Relaxed point defects in Ba4Ti3O10 (Fmm2)

Each is one defect in a periodic cell, named by the atoms that it adds and removes. Nearby atoms may have rearranged, and its site needn't be the most stable one. Unless it was free, the lattice is the bulk crystal's, which may come from another functional.

One interstitial K atom (Ba20KO50Ti15, charge +1), loosely relaxed in r2SCAN:
86
Lattice="8.5529 0 2.8616 -2.851 0 8.5847 -2.851 -14.5815 0" pbc="T T T"
O -1.441 -14.57 1.538
O 1.457 -14.575 1.531
O -1.442 -10.617 1.517
O 1.48 -10.599 1.544
O 1.385 -3.953 1.513
Ti -2.844 -14.55 2.793
Ti -2.839 -10.619 2.765
Ti 0.016 -3.888 2.827
Ti 5.64 -3.938 2.803
Ti 5.701 0.001 2.792
Ba 0.004 -12.604 2.875
Ba 5.726 -12.62 2.87
Ti 2.834 -10.638 2.902
Ba 0.008 -8.697 2.894
Ba 5.727 -8.704 2.9
O 0.004 -5.892 2.933
Ba 2.868 -5.861 2.878
O 5.694 -1.96 2.95
Ba 2.848 -1.937 2.864
O -2.835 -12.602 2.95
O 2.849 -12.609 2.965
O 2.877 -8.662 2.978
O 5.663 -5.898 2.968
O 0.009 -1.957 2.965
O 1.507 -3.907 4.35
O -4.295 -14.574 4.408
O -1.392 -14.576 4.402
O 1.397 -14.572 4.402
O 4.321 -14.577 4.399
O -1.396 -10.593 4.389
O 1.427 -10.624 4.393
O 4.302 -10.627 4.385
O -1.428 -3.966 4.416
O 4.283 -3.939 4.383
O 7.131 -3.905 4.441
Ba -3.069 -8.828 5.528
Ba 0.25 -5.742 5.527
Ti 0 -14.546 5.657
Ba -2.84 -12.626 5.745
Ba 2.841 -12.633 5.748
Ti -0.023 -10.541 5.694
Ba 2.835 -8.708 5.736
O 0.097 -8.629 5.724
O -2.932 -5.946 5.722
Ti 2.931 -3.924 5.685
O -0.014 -12.593 5.829
O 5.685 -8.668 5.766
O 2.894 -5.898 5.79
Ba 5.698 -5.864 5.766
O 2.867 -1.973 5.824
Ba 0.013 -1.948 5.756
Ba 5.713 -1.939 5.751
O 4.216 -10.664 7.214
O -4.214 -10.602 7.234
O -1.414 -10.465 7.242
K -1.415 -7.293 7.215
O -1.42 -4.109 7.243
O 1.395 -3.981 7.247
O 4.309 -3.95 7.235
O -4.24 -14.568 7.261
O 1.465 -14.58 7.272
O 1.438 -10.619 7.271
O 1.404 -0.002 7.261
Ti -2.846 -14.578 8.519
Ti 2.835 -10.685 8.542
Ti -2.832 -10.55 8.519
Ti -0.016 -4.025 8.516
Ti 5.705 -0.04 8.528
Ba -0.011 -12.632 8.606
Ba 2.846 -5.864 8.611
Ti 5.719 -4.033 8.554
Ba -2.847 -1.95 8.589
O -0.02 -1.987 8.644
Ba 2.848 -1.966 8.596
O -2.814 -12.574 8.653
O 2.854 -12.603 8.684
O 2.862 -8.679 8.666
O -2.914 -8.629 8.746
O 0.066 -5.94 8.745
O 5.719 -1.978 8.694
Ba -3.093 -5.734 8.845
Ba 0.228 -8.828 8.867
O 1.4 -14.576 10.126
O 4.239 -3.968 10.123
O 1.434 -3.947 10.113
O 1.447 -10.653 10.158

One interstitial K atom (Ba20KO50Ti15, atomic moments summing to 0.9 μB), loosely relaxed in r2SCAN:
86
Lattice="8.5529 0 2.8616 -2.851 0 8.5847 -2.851 -14.5815 0" pbc="T T T"
O -1.438 -14.573 1.534
O 1.457 -14.577 1.528
O -1.444 -10.618 1.49
O 1.455 -10.599 1.508
O 1.39 -3.954 1.493
Ti -2.85 -14.551 2.796
Ti 2.846 -14.572 2.796
Ti -2.834 -10.615 2.814
O -2.836 -12.611 2.939
Ba 0.006 -12.593 2.882
Ba 5.724 -12.616 2.877
Ba 0.01 -8.714 2.905
Ba 5.724 -8.717 2.908
O 0.003 -5.901 2.928
Ba 2.872 -5.851 2.892
Ti 0.015 -3.894 2.878
Ti 5.643 -3.94 2.851
O 5.698 -1.959 2.941
Ba 2.851 -1.943 2.873
O 2.85 -12.616 2.952
Ti 2.837 -10.626 2.954
O 2.88 -8.658 2.965
O 5.672 -5.906 2.954
O 0.008 -1.957 2.953
O 1.486 -3.907 4.32
O -4.29 -14.578 4.403
O -1.392 -14.577 4.4
O 1.401 -14.572 4.398
O 4.317 -14.579 4.396
O -1.409 -10.595 4.357
O 1.435 -10.621 4.359
O 4.292 -10.629 4.36
O -1.424 -3.963 4.391
O 4.277 -3.94 4.36
O 7.116 -3.906 4.415
Ba -3.071 -8.851 5.534
Ba 0.247 -5.725 5.544
Ti -0.004 -14.546 5.662
Ba -2.839 -12.617 5.75
O 0.096 -8.616 5.71
O -2.932 -5.952 5.707
Ti 2.934 -3.929 5.749
O -0.014 -12.596 5.821
Ba 2.838 -12.622 5.762
Ti -0.02 -10.534 5.755
Ba 2.84 -8.718 5.761
O 5.688 -8.662 5.752
O 2.889 -5.906 5.774
Ba 5.695 -5.852 5.779
Ba 0.015 -1.951 5.764
O 2.864 -1.967 5.814
Ba 5.713 -1.947 5.759
O 4.224 -10.662 7.182
O -4.233 -10.607 7.204
O 1.427 -10.614 7.243
O -1.422 -10.456 7.212
K -1.418 -7.282 7.207
O -1.421 -4.107 7.222
O 1.408 -3.977 7.227
O 4.297 -3.949 7.211
O -4.241 -14.571 7.259
O 1.409 -0.001 7.259
O 4.315 0 7.271
Ti -2.848 -14.573 8.524
Ti 5.703 -0.038 8.53
O -2.818 -12.585 8.644
Ba -0.008 -12.617 8.614
Ti 2.844 -10.681 8.601
Ti -2.824 -10.543 8.582
Ba 2.849 -5.857 8.625
Ti -0.011 -4.024 8.569
Ti 5.727 -4.041 8.617
Ba -2.847 -1.954 8.6
O -0.016 -1.985 8.639
Ba 2.85 -1.971 8.607
O 2.859 -12.609 8.67
O 2.86 -8.666 8.653
O -2.92 -8.617 8.731
O 0.069 -5.945 8.739
O 5.722 -1.976 8.689
Ba 0.231 -8.855 8.881
Ba -3.082 -5.723 8.855
O 1.404 -14.576 10.12
O 1.465 -10.663 10.123
O 4.252 -3.972 10.096
O 1.433 -3.948 10.096
